Relaxed point defects in SnS (Pnma)

Each is one defect in a periodic cell, named by the atoms that it adds and removes. Nearby atoms may have rearranged, and its site needn't be the most stable one. Unless it was free, the lattice is the bulk crystal's, which may come from another functional.

Cl in place of one S atom (ClS23Sn24, charge +1), relaxed in r2SCAN+rVV10:
48
Lattice="0 -3.956 -8.8895 0 -11.8679 0 -11.1758 0 -4.4448" pbc="T T T"
Sn -9.811 -10.893 -12.707
Sn -9.792 -6.915 -12.706
Sn -10.091 -14.852 -12.522
S -9.546 -8.932 -10.957
S -9.549 -12.897 -10.895
S -9.53 -4.991 -10.885
Sn -6.917 -12.924 -10.495
Sn -6.934 -8.958 -10.537
Sn -6.9 -5.011 -10.416
S -3.98 -12.789 -9.052
S -3.983 -8.821 -9.036
S -3.984 -4.879 -9.035
S -7.181 -10.955 -8.778
S -7.215 -7.026 -8.71
S -7.172 -3.026 -8.653
Sn -9.811 -10.881 -8.293
Sn -9.874 -6.93 -8.237
Sn -9.846 -2.979 -8.229
Sn -4.22 -10.82 -7.255
Sn -4.202 -6.875 -7.259
Sn -4.19 -2.921 -7.297
S -1.594 -10.841 -6.849
S -1.601 -6.88 -6.836
S -1.554 -2.934 -6.819
S -9.557 -12.872 -6.49
S -9.541 -8.951 -6.498
S -9.572 -4.993 -6.464
Sn -6.956 -13.04 -6.245
Sn -6.951 -8.819 -6.224
Sn -6.944 -5.002 -6.079
Sn -1.353 -8.896 -5.076
Sn -1.368 -12.824 -5.038
Sn -1.357 -4.962 -5.04
S -3.978 -12.774 -4.613
S -3.974 -8.845 -4.596
S -3.972 -4.875 -4.608
Cl -7.233 -10.96 -4.366
S -7.174 -7.012 -4.327
S -7.168 -3.016 -4.343
Sn -4.232 -2.908 -2.863
Sn -4.185 -10.832 -2.816
Sn -4.237 -6.879 -2.849
S -1.592 -10.836 -2.4
S -1.61 -6.879 -2.39
S -1.597 -2.924 -2.407
Sn -1.378 -8.871 -0.638
Sn -1.365 -4.933 -0.609
Sn -1.368 -0.999 -0.65

Cl in place of one S atom (ClS23Sn24, charge +1), relaxed in HSE06:
48
Lattice="0 -3.956 -8.8895 0 -11.8679 0 -11.1758 0 -4.4448" pbc="T T T"
Sn -9.805 -10.894 -12.704
Sn -9.785 -6.907 -12.695
Sn -10.091 -14.852 -12.51
S -9.551 -12.891 -10.878
S -9.545 -8.932 -10.949
S -9.537 -4.988 -10.866
Sn -6.921 -12.91 -10.487
Sn -6.935 -8.953 -10.535
Sn -6.911 -5.017 -10.406
S -3.973 -12.796 -9.063
S -3.981 -8.819 -9.041
S -3.978 -4.879 -9.046
S -7.186 -10.946 -8.769
S -7.214 -7.031 -8.699
S -7.182 -3.023 -8.65
Sn -9.805 -10.878 -8.271
Sn -9.863 -6.925 -8.225
Sn -9.846 -2.985 -8.221
Sn -4.209 -10.822 -7.267
Sn -4.196 -6.875 -7.265
Sn -4.196 -2.924 -7.305
S -1.59 -10.842 -6.861
S -1.6 -6.886 -6.849
S -1.562 -2.935 -6.828
S -9.557 -12.884 -6.487
S -9.542 -8.938 -6.493
S -9.566 -4.988 -6.448
Sn -6.967 -13.041 -6.232
Sn -6.96 -8.815 -6.212
Sn -6.941 -4.998 -6.077
Sn -1.36 -8.9 -5.085
Sn -1.366 -12.814 -5.044
Sn -1.359 -4.971 -5.048
S -3.969 -12.784 -4.621
S -3.975 -8.842 -4.604
S -3.963 -4.872 -4.617
Cl -7.218 -10.958 -4.352
S -7.177 -7.005 -4.324
S -7.173 -3.02 -4.338
Sn -4.233 -6.875 -2.852
Sn -4.233 -2.916 -2.863
Sn -4.179 -10.834 -2.829
S -1.598 -10.837 -2.408
S -1.61 -6.886 -2.406
S -1.603 -2.928 -2.42
Sn -1.369 -1.003 -0.664
Sn -1.38 -8.868 -0.65
Sn -1.375 -4.939 -0.624

Cl in place of one S atom (ClS23Sn24, atomic moments summing to 0.4 μB), relaxed in HSE06:
48
Lattice="0 -3.956 -8.8895 0 -11.8679 0 -11.1758 0 -4.4448" pbc="T T T"
Sn -9.792 -10.907 -12.762
Sn -9.79 -6.903 -12.75
Sn -10.109 -14.846 -12.594
S -9.54 -8.923 -11.009
S -9.56 -12.908 -10.929
S -9.522 -4.981 -10.924
Sn -6.931 -12.88 -10.563
Sn -6.942 -8.919 -10.59
Sn -6.906 -4.985 -10.485
S -3.976 -12.834 -8.999
S -3.98 -8.841 -8.983
S -3.975 -4.891 -9.012
S -7.186 -10.92 -8.823
S -7.227 -6.994 -8.763
S -7.184 -3.013 -8.703
Sn -9.801 -10.864 -8.336
Sn -9.861 -6.928 -8.289
Sn -9.824 -2.999 -8.294
Sn -4.209 -10.856 -7.2
Sn -4.193 -6.886 -7.206
Sn -4.209 -2.958 -7.242
S -1.593 -10.847 -6.799
S -1.604 -6.879 -6.799
S -1.581 -2.942 -6.786
S -9.56 -12.867 -6.546
S -9.498 -8.938 -6.535
S -9.562 -5.001 -6.49
Sn -6.979 -13.009 -6.288
Sn -6.909 -8.763 -6.273
Sn -6.937 -4.991 -6.128
Sn -1.381 -12.837 -4.995
Sn -1.36 -8.896 -5.018
Sn -1.345 -4.957 -4.994
S -3.969 -12.795 -4.565
S -3.97 -8.86 -4.562
S -3.96 -4.914 -4.548
Cl -7.223 -10.934 -4.412
S -7.185 -2.995 -4.389
S -7.175 -6.996 -4.329
Sn -4.205 -10.846 -2.75
Sn -4.235 -6.915 -2.785
Sn -4.217 -2.939 -2.808
S -1.598 -10.83 -2.362
S -1.627 -6.889 -2.357
S -1.608 -2.934 -2.364
Sn -1.379 -8.878 -0.579
Sn -1.378 -4.945 -0.567
Sn -1.379 -0.991 -0.603
